Relaxed point defects in LiSiAlTeSe3 (P1)

Each is one defect in a periodic cell, named by the atoms that it adds and removes. Nearby atoms may have rearranged, and its site needn't be the most stable one. Unless it was free, the lattice is the bulk crystal's, which may come from another functional.

Al in place of one Te atom (Al8Li7Se21Si7Te6, charge -3), loosely relaxed in r2SCAN+rVV10:
49
Lattice="-3.2356 -8.6543 5.1997 -9.0604 2.963 5.1916 -5.6817 0.0285 -10.2898" pbc="T T T"
Se -7.103 -4.284 -6.502
Se -4.459 -1.041 -6.481
Se -10.307 -1.269 -6.335
Li -8.796 -2.988 -5.112
Si -11.616 0.12 -5.05
Si -5.776 0.186 -5.046
Se -10.366 1.442 -3.669
Se -10.426 -4.298 -3.644
Te -7.104 -1.382 -3.605
Te -13.111 -1.297 -3.636
Al -2.891 0.152 -2.471
Al -8.827 -5.761 -2.438
Al -14.849 0.273 -2.445
Al -8.803 0.164 -2.346
Se -10.229 -1.374 -1.167
Se -4.279 -1.393 -1.231
Se -7.468 1.705 -1.173
Se -10.376 -7.148 -1.076
Se -7.704 -4.013 -1.115
Se -13.354 -3.931 -1.086
Li -6.164 -5.801 -0.194
Li -11.832 0.324 -0.109
Si -2.963 -2.744 0.057
Li -6.028 0.063 0.073
Li -12.025 -5.656 0.214
Si -8.953 -2.672 0.228
Si -14.88 -2.6 0.199
Se -13.416 -1.076 1.204
Se -1.578 -1.399 1.289
Se -7.673 -7.142 1.473
Te -4.404 -4.264 1.452
Al -16.138 -4.194 1.54
Te -10.158 1.749 1.491
Se -7.618 -1.335 1.568
Te -10.368 -4.102 1.739
Al -6.098 -2.764 2.747
Al -12.426 -2.661 2.651
Se -14.169 -4.192 3.175
Se -7.183 1.374 3.841
Se -4.727 -6.964 3.957
Se -7.4 -4.361 3.978
Se -10.881 -1.255 3.951
Li -8.879 2.891 5.077
Si -12.002 -5.208 5.172
Li -9.24 -2.883 5.169
Si -6.017 -5.635 5.306
Te -7.427 -7.114 6.734
Se -10.545 -4.248 6.816
Al -9.039 -5.527 8.073

Al in place of one Te atom (Al8Li7Se21Si7Te6, charge +2, atomic moments summing to 0.5 μB), loosely relaxed in r2SCAN+rVV10:
49
Lattice="-3.2356 -8.6543 5.1997 -9.0604 2.963 5.1916 -5.6817 0.0285 -10.2898" pbc="T T T"
Se -10.472 -0.979 -6.406
Se -7.065 -4.526 -6.306
Se -12.87 2.134 -5.879
Li -8.813 -2.842 -5.377
Si -5.664 0.184 -5.105
Si -11.712 0.297 -5
Se -10.423 -4.171 -3.834
Te -7.181 -1.254 -3.733
Se -10.281 1.644 -3.747
Te -13.069 -1.225 -3.619
Al -2.999 0.176 -2.443
Al -14.9 0.139 -2.326
Al -8.797 0.262 -2.344
Al -9.284 -5.264 -2.125
Se -10.21 -7.276 -1.416
Se -13.265 -3.881 -1.358
Se -10.211 -1.346 -1.261
Se -7.555 -3.972 -1.209
Se -4.294 -1.478 -1.24
Se -13.446 1.769 -1.243
Li -11.948 -5.756 -0.174
Li -6.057 -5.732 0.04
Li -5.978 0.007 0.023
Si -8.906 -2.609 0.138
Li -11.971 0.044 0.081
Si -14.672 -2.861 0.185
Si -2.992 -2.768 0.154
Se -7.702 -7.097 1.457
Al -15.372 -5.036 1.505
Te -10.301 -4.163 1.515
Se -1.671 -1.457 1.494
Se -13.589 -1.336 1.53
Se -7.631 -1.295 1.499
Te -4.386 -4.221 1.63
Te -10.212 1.621 1.627
Al -6.161 -2.685 2.783
Al -12.042 -2.638 2.772
Se -13.419 -4.273 3.937
Se -7.48 -4.33 3.939
Se -4.804 -6.976 3.991
Se -10.663 -6.84 4.032
Se -10.691 -1.114 4.033
Li -9.673 2.278 4.508
Li -9.175 -2.823 5.182
Si -12.05 -5.563 5.332
Si -6.132 -5.617 5.264
Se -10.82 -4.144 6.648
Te -7.518 -7.08 6.746
Al -9.138 -5.37 7.853

Al in place of one Te atom (Al8Li7Se21Si7Te6, charge -2, atomic moments summing to 0.3 μB), loosely relaxed in r2SCAN+rVV10:
49
Lattice="-3.2356 -8.6543 5.1997 -9.0604 2.963 5.1916 -5.6817 0.0285 -10.2898" pbc="T T T"
Se -7.085 -4.317 -6.528
Se -4.448 -1.022 -6.546
Se -10.346 -1.215 -6.347
Li -8.819 -2.981 -5.187
Si -5.758 0.163 -5.063
Si -11.624 0.154 -5.015
Se -10.445 -4.283 -3.676
Te -7.102 -1.419 -3.657
Te -13.118 -1.295 -3.649
Se -10.345 1.435 -3.621
Al -6.973 -6.863 -3.503
Al -2.875 0.106 -2.498
Al -14.846 0.266 -2.465
Al -8.961 -5.732 -2.39
Al -8.76 0.129 -2.345
Se -4.284 -1.421 -1.256
Se -10.217 -1.416 -1.209
Se -7.415 1.65 -1.167
Se -10.409 -7.184 -1.076
Se -7.716 -4.055 -1.106
Se -13.323 -3.966 -1.14
Li -11.798 0.33 -0.194
Li -6.167 -5.756 -0.066
Li -17.895 -5.635 0.12
Si -2.971 -2.744 0.053
Si -14.777 -2.589 0.081
Li -6.002 0.001 0.063
Li -12.038 -5.683 0.237
Si -8.97 -2.69 0.221
Se -13.397 -1.077 1.15
Se -1.615 -1.403 1.328
Se -7.68 -7.174 1.481
Te -4.382 -4.241 1.494
Se -7.624 -1.359 1.545
Te -10.139 1.686 1.485
Te -10.382 -4.112 1.738
Al -12.403 -2.625 2.642
Al -6.116 -2.76 2.763
Se -14.166 -4.102 3.279
Se -4.74 -6.975 3.949
Se -7.427 -4.38 3.957
Se -10.874 -1.257 3.962
Se -7.214 1.498 3.979
Si -11.975 -5.287 5.167
Li -9.247 -2.908 5.155
Si -6.044 -5.642 5.283
Te -7.421 -7.144 6.721
Se -10.556 -4.27 6.799
Al -9.041 -5.555 8.023

Si in place of one Se atom (Al7Li7Se20Si8Te7, charge -2), loosely relaxed in r2SCAN+rVV10:
49
Lattice="-3.2356 -8.6543 5.1997 -9.0604 2.963 5.1916 -5.6817 0.0285 -10.2898" pbc="T T T"
Se -7.033 -4.41 -6.429
Se -10.412 -1.158 -6.375
Se -4.384 -1.206 -6.337
Li -8.852 -2.99 -5.329
Si -11.706 0.201 -5.055
Si -5.706 0.207 -5.11
Se -10.485 -4.3 -3.775
Se -10.404 1.595 -3.779
Te -7.104 -7.02 -3.671
Te -7.207 -1.271 -3.737
Te -13.027 -1.251 -3.525
Se -4.454 -3.53 -2.85
Al -8.904 -5.605 -2.495
Al -2.997 0.022 -2.478
Al -8.926 0.235 -2.479
Al -14.862 0.235 -2.354
Se -13.535 -4.187 -1.362
Se -10.272 -7.164 -1.262
Si -4.304 -1.658 -1.279
Se -7.644 -4.003 -1.197
Se -10.259 -1.344 -1.239
Li -6.14 -0.168 -0.216
Li -12.031 -5.699 -0.065
Li -6.018 -5.707 -0.042
Li -17.954 -5.646 0.116
Si -8.946 -2.652 0.105
Si -2.828 -2.726 0.134
Si -14.473 -2.549 0.147
Li -12.145 -0.05 0.219
Se -7.635 -7.122 1.397
Te -10.227 1.616 1.413
Te -10.531 -3.96 1.503
Se -7.639 -1.367 1.478
Se -1.589 -1.344 1.514
Te -4.258 -4.264 1.616
Al -6.085 -2.759 2.684
Al -12.002 -2.313 2.968
Se -4.789 -7.044 3.889
Se -10.723 -6.898 3.877
Se -7.443 -4.353 3.894
Se -13.309 -4.168 3.901
Se -7.406 1.391 3.887
Se -10.39 -1.171 4.265
Si -6.089 -5.696 5.185
Si -12.041 -5.557 5.211
Li -9.016 -2.971 5.37
Te -7.545 -7.246 6.519
Se -10.749 -4.313 6.623
Al -9.253 -5.741 7.836

Si in place of one Se atom (Al7Li7Se20Si8Te7, charge -1, atomic moments summing to 0.5 μB), relaxed in r2SCAN+rVV10:
49
Lattice="-3.2356 -8.6543 5.1997 -9.0604 2.963 5.1916 -5.6817 0.0285 -10.2898" pbc="T T T"
Se -7.071 -4.373 -6.438
Se -10.396 -1.138 -6.362
Se -4.389 -1.193 -6.325
Li -8.862 -2.943 -5.267
Si -5.724 0.21 -5.098
Si -11.697 0.216 -5.045
Se -10.503 -4.286 -3.764
Se -10.404 1.607 -3.763
Te -7.187 -1.264 -3.678
Te -7.103 -7.019 -3.641
Te -13.029 -1.248 -3.53
Se -4.509 -3.674 -2.916
Al -8.94 -5.597 -2.478
Al -2.999 0.074 -2.527
Al -8.939 0.246 -2.454
Al -14.844 0.256 -2.373
Si -4.194 -1.775 -1.407
Se -10.291 -7.186 -1.268
Se -13.531 -4.133 -1.326
Se -7.662 -4.012 -1.194
Se -10.267 -1.35 -1.233
Li -6.094 -0.164 -0.304
Li -12.027 -5.7 -0.048
Li -6.025 -5.697 -0.033
Li -17.956 -5.645 0.091
Si -2.766 -2.769 0.126
Si -14.612 -2.573 0.107
Si -8.948 -2.648 0.111
Li -12.122 -0.037 0.206
Se -7.666 -7.093 1.405
Se -7.587 -1.345 1.418
Te -10.493 -3.999 1.518
Se -1.584 -1.339 1.49
Te -10.224 1.601 1.457
Te -4.252 -4.236 1.605
Al -6.075 -2.724 2.692
Al -11.985 -2.393 2.981
Se -4.808 -7.039 3.888
Se -10.731 -6.885 3.894
Se -7.433 -4.339 3.874
Se -13.322 -4.189 3.944
Se -7.397 1.407 3.898
Se -10.366 -1.209 4.233
Si -6.099 -5.674 5.186
Si -12.04 -5.565 5.246
Li -9.008 -2.996 5.38
Te -7.551 -7.229 6.522
Se -10.761 -4.3 6.654
Al -9.257 -5.717 7.858

Si in place of one Te atom (Al7Li7Se21Si8Te6, charge -2), loosely relaxed in r2SCAN+rVV10:
49
Lattice="-3.2356 -8.6543 5.1997 -9.0604 2.963 5.1916 -5.6817 0.0285 -10.2898" pbc="T T T"
Se -7.156 -4.337 -6.367
Se -4.423 -1.173 -6.399
Se -10.375 -1.164 -6.349
Li -8.853 -2.909 -5.131
Si -11.692 0.214 -5.054
Si -5.723 0.197 -5.095
Se -10.369 1.545 -3.744
Se -10.423 -4.284 -3.64
Te -13.096 -1.268 -3.599
Te -7.102 -1.308 -3.627
Si -7.006 -7.15 -3.434
Al -8.716 -5.753 -2.577
Al -8.872 0.198 -2.439
Al -2.881 0.173 -2.445
Al -14.893 0.203 -2.346
Se -4.237 -1.428 -1.255
Se -10.25 -7.144 -1.204
Se -7.624 -3.977 -1.227
Se -10.241 -1.355 -1.217
Se -13.569 -3.923 -1.14
Li -6.161 -5.819 -0.282
Li -12.03 -5.66 -0.046
Li -5.998 0.024 -0.002
Li -11.967 0.112 0.007
Si -8.897 -2.662 0.109
Si -2.912 -2.737 0.083
Li -17.758 -5.508 0.296
Si -15.025 -2.766 0.357
Se -7.615 -7.139 1.435
Te -4.394 -4.236 1.439
Se -1.589 -1.412 1.389
Se -13.533 -1.266 1.409
Se -7.606 -1.333 1.492
Te -10.202 1.63 1.522
Te -10.316 -4.14 1.559
Al -12.162 -2.664 2.718
Al -6.089 -2.726 2.724
Se -13.486 -4.379 3.811
Se -7.399 -4.343 3.936
Se -7.346 1.478 3.905
Se -4.723 -6.97 3.995
Se -10.719 -6.92 3.974
Se -10.715 -1.174 3.968
Li -9.153 -2.853 5.166
Si -6.025 -5.596 5.291
Si -12.032 -5.514 5.266
Te -7.495 -7.059 6.706
Se -10.725 -4.213 6.65
Al -9.208 -5.531 7.982

Si in place of one Li atom (Al7Li6Se21Si8Te7, charge +3), relaxed in r2SCAN+rVV10:
49
Lattice="-3.2356 -8.6543 5.1997 -9.0604 2.963 5.1916 -5.6817 0.0285 -10.2898" pbc="T T T"
Se -7.18 -4.33 -6.42
Se -10.484 -0.927 -6.35
Se -4.353 -1.176 -6.318
Li -8.892 -2.749 -5.167
Si -8.864 -8.564 -5.059
Si -5.698 0.154 -4.997
Si -11.768 0.255 -4.886
Te -7.271 -7.158 -3.593
Se -10.417 -4.22 -3.641
Te -13.171 -1.345 -3.638
Te -7.139 -1.319 -3.586
Se -10.499 1.608 -3.597
Al -2.884 0.025 -2.588
Al -8.934 0.183 -2.405
Al -14.749 0.207 -2.296
Al -9.026 -5.571 -2.232
Se -4.248 -1.468 -1.322
Se -10.313 -7.26 -1.154
Se -7.524 -4.068 -1.154
Se -13.545 -4.03 -1.193
Se -10.244 -1.476 -1.245
Si -2.85 -2.722 -0.085
Li -6.021 0.046 -0.123
Si -14.856 -2.655 0.044
Li -12.047 -5.771 0.106
Si -8.882 -2.7 0.123
Li -11.983 -0.052 0.056
Li -5.981 -5.673 0.166
Se -1.419 -1.29 1.303
Se -7.573 -1.334 1.426
Te -10.153 1.545 1.449
Se -7.628 -7.138 1.522
Se -13.719 -1.386 1.541
Te -10.25 -4.196 1.598
Te -4.117 -4.043 1.606
Al -12.073 -2.702 2.727
Al -6.036 -2.627 2.709
Se -7.195 -4.481 3.799
Se -10.621 -1.1 3.828
Se -10.766 -6.867 3.9
Se -7.541 1.617 3.945
Se -4.589 -7.123 3.983
Se -13.456 -4.207 3.974
Li -9.136 -2.966 4.912
Si -12.075 -5.541 5.216
Si -6.005 -5.61 5.378
Se -10.778 -4.153 6.52
Te -7.49 -7.123 6.722
Al -9.274 -5.477 7.787

Si in place of one Li atom (Al7Li6Se21Si8Te7, charge +2, atomic moments summing to 0.6 μB), relaxed in r2SCAN+rVV10:
49
Lattice="-3.2356 -8.6543 5.1997 -9.0604 2.963 5.1916 -5.6817 0.0285 -10.2898" pbc="T T T"
Se -7.126 -4.295 -6.459
Se -10.311 -1.094 -6.343
Se -4.336 -1.15 -6.305
Li -8.839 -2.855 -5.1
Si -5.721 0.17 -5.021
Si -11.603 0.174 -4.948
Te -7.337 -7.201 -3.707
Se -10.491 -4.206 -3.635
Te -13.076 -1.318 -3.606
Te -7.119 -1.306 -3.562
Se -10.414 1.571 -3.619
Al -2.939 0.16 -2.521
Al -8.89 0.2 -2.353
Al -14.706 0.257 -2.359
Al -9.069 -5.619 -2.33
Se -4.251 -1.447 -1.318
Se -10.351 -7.287 -1.195
Se -7.584 -4.096 -1.217
Se -13.531 -4.045 -1.186
Se -10.24 -1.419 -1.187
Si -2.848 -2.699 -0.063
Li -6.006 0.033 -0.096
Si -14.873 -2.68 0.034
Li -12.03 -5.77 0.08
Li -6.015 -5.68 0.097
Si -8.884 -2.718 0.114
Li -11.987 -0.003 0.148
Se -1.396 -1.282 1.245
Se -7.554 -1.363 1.408
Se -7.682 -7.091 1.488
Se -13.729 -1.42 1.545
Te -10.285 -4.199 1.568
Te -4.159 -4.083 1.55
Te -10.176 1.63 1.581
Al -12.088 -2.725 2.746
Al -6.03 -2.654 2.724
Se -10.644 -1.125 3.85
Se -7.374 -4.316 3.859
Se -7.314 1.405 3.918
Se -10.74 -6.858 3.987
Se -4.784 -6.9 3.957
Se -13.446 -4.257 3.997
Li -9.164 -2.858 5.091
Si -12.059 -5.532 5.296
Si -6.124 -5.53 5.326
Se -10.766 -4.187 6.638
Te -7.49 -7.115 6.692
Al -9.241 -5.567 7.849
Si -12.268 -5.675 10.118

Si in place of one Al atom (Al13Li14Se42Si15Te14, charge +1), relaxed in r2SCAN+rVV10:
98
Lattice="6.3274 5.7329 -10.3635 -8.9885 8.7509 5.1736 11.6503 -0.0702 10.2619" pbc="T T T"
Se 4.943 7.143 -6.493
Se 1.723 10.365 -6.433
Li 3.215 8.619 -5.241
Si 6.292 5.877 -5.145
Si 0.394 11.702 -5.125
Se 1.617 7.248 -3.753
Se 7.586 7.234 -3.822
Te 4.894 4.387 -3.693
Te -1.013 10.215 -3.682
Te 4.969 10.171 -3.71
Al 3.145 5.898 -2.483
Al 9.103 5.897 -2.529
Al -2.784 11.72 -2.487
Al 3.205 11.678 -2.517
Se 7.763 4.257 -1.355
Se 4.527 7.445 -1.265
Se 10.502 7.413 -1.308
Se -1.46 7.48 -1.278
Se 7.838 10.016 -1.35
Se 1.877 10.06 -1.33
Se -1.391 13.271 -1.281
Se 1.823 4.295 -1.241
Li 6.058 5.742 -0.099
Li 12.01 5.682 -0.115
Li 0.046 5.769 -0.056
Li 0.124 11.529 -0.118
Li 6.109 11.494 -0.112
Si 9.116 3.027 0.009
Si -2.771 8.827 0.044
Si 3.21 8.801 0.039
Si 9.184 8.756 0.01
Si 3.131 2.953 0.057
Se 10.464 10.101 1.345
Se 4.492 4.291 1.434
Se 10.388 4.333 1.377
Se -1.546 4.391 1.412
Te 13.737 7.231 1.417
Se -1.482 10.182 1.376
Se 4.485 10.157 1.373
Te 1.854 13.141 1.385
Te 1.722 1.5 1.519
Te -4.166 7.343 1.505
Te 1.786 7.322 1.483
Te 7.766 7.275 1.453
Si 5.963 2.976 2.643
Al 11.92 2.952 2.635
Al 11.983 8.742 2.626
Al 6.007 8.796 2.639
Al -0.048 3.031 2.697
Al -5.935 8.846 2.694
Al 0.016 8.831 2.676
Se 4.668 1.441 3.796
Se 7.279 4.462 3.817
Se 13.307 4.502 3.833
Se 10.65 7.115 3.808
Se 4.655 7.155 3.798
Se 7.396 10.338 3.842
Se 4.74 12.961 3.798
Se 1.342 4.598 3.876
Se -1.308 7.218 3.881
Se -4.535 10.407 3.902
Se 1.404 10.377 3.908
Li 8.92 8.613 5.014
Li 8.973 14.378 5.022
Li 8.885 2.777 5.059
Li 2.837 2.886 5.065
Li -3.081 8.64 5.079
Li 2.939 8.638 5.063
Si 6.011 0.101 5.183
Si 11.99 5.838 5.156
Si 0.041 5.934 5.214
Si 5.964 5.885 5.162
Si 6.08 11.685 5.153
Se 7.326 7.186 6.442
Se 7.249 1.46 6.526
Se 1.335 7.277 6.542
Se 7.365 13.023 6.494
Te 10.584 4.341 6.596
Te 4.59 4.393 6.619
Se -4.643 7.308 6.584
Te 4.67 10.19 6.585
Te -1.343 10.27 6.631
Al 8.76 0.084 7.82
Al 8.811 5.843 7.794
Al 2.833 5.914 7.836
Se 10.139 1.639 9.023
Se 7.465 4.244 8.982
Se -1.705 7.503 9.027
Se 4.241 7.456 9.022
Se 7.533 10.022 8.954
Se 1.596 10.076 8.978
Li 5.745 5.728 10.231
Li 5.82 11.514 10.196
Si 8.816 2.98 10.335
Si 2.932 8.806 10.341
Se 4.217 10.152 11.68
Te 1.519 7.32 11.777
Se 4.377 7.174 14.151

One Li vacancy (Al14Li13Se42Si14Te14, charge -1), relaxed in r2SCAN+rVV10:
97
Lattice="6.3274 5.7329 -10.3635 -8.9885 8.7509 5.1736 11.6503 -0.0702 10.2619" pbc="T T T"
Se 4.96 7.165 -6.497
Se 1.716 10.361 -6.453
Li 3.224 8.634 -5.268
Si 6.302 5.883 -5.164
Si 0.385 11.728 -5.161
Se 7.592 7.22 -3.811
Se 1.624 7.267 -3.782
Te 4.89 4.407 -3.701
Te -1.001 10.239 -3.682
Te 4.963 10.181 -3.722
Al 3.128 5.907 -2.488
Al 9.1 5.866 -2.523
Al 3.197 11.698 -2.527
Al -2.786 11.765 -2.53
Se 7.83 10.026 -1.353
Se 7.767 4.246 -1.335
Se 1.801 4.305 -1.294
Se 10.49 7.408 -1.308
Se -1.46 7.496 -1.256
Se 4.525 7.464 -1.296
Se 1.869 10.08 -1.327
Se -1.376 13.284 -1.291
Li 6.028 5.725 -0.108
Li 12.01 5.675 -0.121
Li 0.046 5.756 -0.067
Li 6.107 11.517 -0.11
Li 0.125 11.558 -0.101
Si 9.107 2.971 0.016
Si 3.212 8.809 0.022
Si 9.177 8.763 0.004
Si -2.779 8.853 0.049
Si 3.121 2.999 0.064
Se 10.452 10.107 1.347
Te 1.663 1.493 1.383
Se 10.396 4.309 1.354
Se -1.562 4.393 1.407
Se 4.437 4.36 1.372
Te 13.728 7.238 1.405
Te 7.747 7.282 1.44
Se 4.499 10.146 1.365
Se -1.469 10.188 1.382
Te 1.867 13.107 1.443
Te 1.797 7.321 1.462
Te -4.19 7.381 1.507
Al 11.908 2.945 2.644
Al -0.016 3.016 2.637
Al 11.982 8.743 2.613
Al 5.922 2.998 2.664
Al 0.032 8.826 2.668
Al 6.003 8.795 2.669
Al -5.978 8.851 2.757
Se 4.594 1.368 3.841
Se 13.292 4.506 3.839
Se 10.635 7.126 3.804
Se 4.665 7.158 3.829
Se 4.751 12.951 3.815
Se 7.326 4.536 3.87
Se 1.355 4.583 3.868
Se -1.3 7.212 3.856
Se 7.397 10.328 3.858
Se -4.551 10.43 3.89
Se 1.429 10.37 3.874
Li 8.915 8.614 5.049
Li 2.856 2.85 5.058
Li 8.834 2.809 5.079
Li 2.944 8.647 5.071
Li -3.048 8.695 5.077
Si 5.953 0.113 5.201
Si 11.976 5.848 5.154
Si 0.049 5.925 5.187
Si 6.01 5.888 5.179
Si 6.11 11.71 5.188
Se 7.426 13.062 6.424
Se 7.301 7.231 6.509
Se 1.333 7.27 6.531
Se 7.241 1.436 6.552
Te 4.586 4.405 6.615
Te 10.575 4.358 6.613
Se -4.631 7.319 6.559
Te -1.304 10.241 6.626
Te 4.669 10.199 6.603
Al 2.837 5.918 7.831
Al 8.804 5.87 7.807
Al 8.779 0.109 7.881
Se 7.456 4.275 8.988
Se 4.225 7.46 9.034
Se 1.572 10.089 9.002
Se 7.549 10.065 8.956
Se 10.177 1.605 9.102
Se -1.737 7.5 9.057
Li 5.737 5.745 10.241
Li 5.813 11.521 10.204
Si 8.83 2.973 10.298
Si 2.912 8.809 10.358
Se 4.21 10.152 11.675
Te 1.5 7.329 11.788
Se 4.335 7.225 14.233

Al in place of one Si atom (Al15Li14Se42Si13Te14, charge -1), relaxed in r2SCAN+rVV10:
98
Lattice="6.3274 5.7329 -10.3635 -8.9885 8.7509 5.1736 11.6503 -0.0702 10.2619" pbc="T T T"
Se 4.927 7.147 -6.449
Se 1.714 10.358 -6.44
Li 3.228 8.644 -5.252
Si 6.276 5.873 -5.114
Si 0.4 11.712 -5.126
Se 7.599 7.225 -3.811
Se 1.613 7.296 -3.819
Te 4.866 4.412 -3.654
Te -1.011 10.225 -3.681
Te 4.957 10.179 -3.709
Al 3.072 5.919 -2.48
Al 9.09 5.86 -2.521
Al -2.772 11.728 -2.463
Al 3.19 11.683 -2.506
Se 7.76 4.245 -1.331
Se 1.742 4.358 -1.345
Se 10.481 7.408 -1.314
Se -1.43 7.484 -1.276
Se 4.505 7.471 -1.3
Se 7.833 10.031 -1.349
Se 1.855 10.076 -1.305
Se -1.399 13.251 -1.23
Li 0.07 5.742 -0.064
Li 5.995 5.708 -0.085
Li 12 5.678 -0.138
Li 0.129 11.542 -0.067
Li 6.1 11.505 -0.113
Al 3.151 3.023 0.034
Si 9.108 2.977 0.021
Si -2.764 8.811 0.039
Si 3.209 8.799 0.036
Si 9.172 8.756 0.003
Se 10.408 4.324 1.35
Se 10.467 10.109 1.32
Se -1.564 4.382 1.419
Se 4.481 4.412 1.438
Te 13.725 7.225 1.402
Te -4.184 7.302 1.437
Te 7.756 7.267 1.439
Se 4.499 10.147 1.374
Se -1.47 10.153 1.372
Te 1.87 13.109 1.449
Te 1.679 1.489 1.523
Te 1.814 7.301 1.485
Al 11.907 2.958 2.641
Al 11.978 8.747 2.608
Al -0.045 2.982 2.675
Al 5.949 3.061 2.663
Al 0.038 8.81 2.669
Al 6.011 8.788 2.656
Al -5.864 8.855 2.707
Se 4.628 1.388 3.829
Se 13.299 4.498 3.842
Se 10.635 7.134 3.784
Se 4.754 12.946 3.817
Se 1.326 4.578 3.879
Se 7.356 4.56 3.925
Se -1.314 7.215 3.867
Se 4.687 7.192 3.87
Se 7.409 10.334 3.856
Se -4.471 10.354 3.857
Se 1.421 10.371 3.875
Li 2.857 2.844 5.028
Li 8.842 2.797 5.055
Si 11.981 5.863 5.139
Li 8.906 8.593 5.053
Li -3.037 8.71 5.11
Li 2.929 8.651 5.076
Si 5.941 0.111 5.191
Si 0.033 5.926 5.197
Si 6.026 5.904 5.207
Si 6.098 11.681 5.175
Se 7.236 1.444 6.535
Se 1.325 7.272 6.537
Se 7.382 13.028 6.504
Te 4.588 4.402 6.611
Te 10.562 4.37 6.56
Se -4.641 7.317 6.581
Se 7.294 7.253 6.555
Te 4.678 10.198 6.611
Te -1.282 10.262 6.657
Al 8.747 0.084 7.818
Al 2.836 5.913 7.818
Al 8.824 5.871 7.791
Se 10.138 1.623 9.021
Se 7.489 4.235 8.954
Se 4.234 7.452 9.021
Se 7.538 10.032 8.966
Se 1.595 10.077 8.998
Se -1.74 7.494 9.062
Li 5.745 5.706 10.175
Li 5.827 11.525 10.236
Si 8.822 2.975 10.329
Si 2.943 8.808 10.353
Se 4.23 10.134 11.691
Te 1.514 7.32 11.781
Se 4.402 7.175 14.135
Li 2.684 8.661 15.405
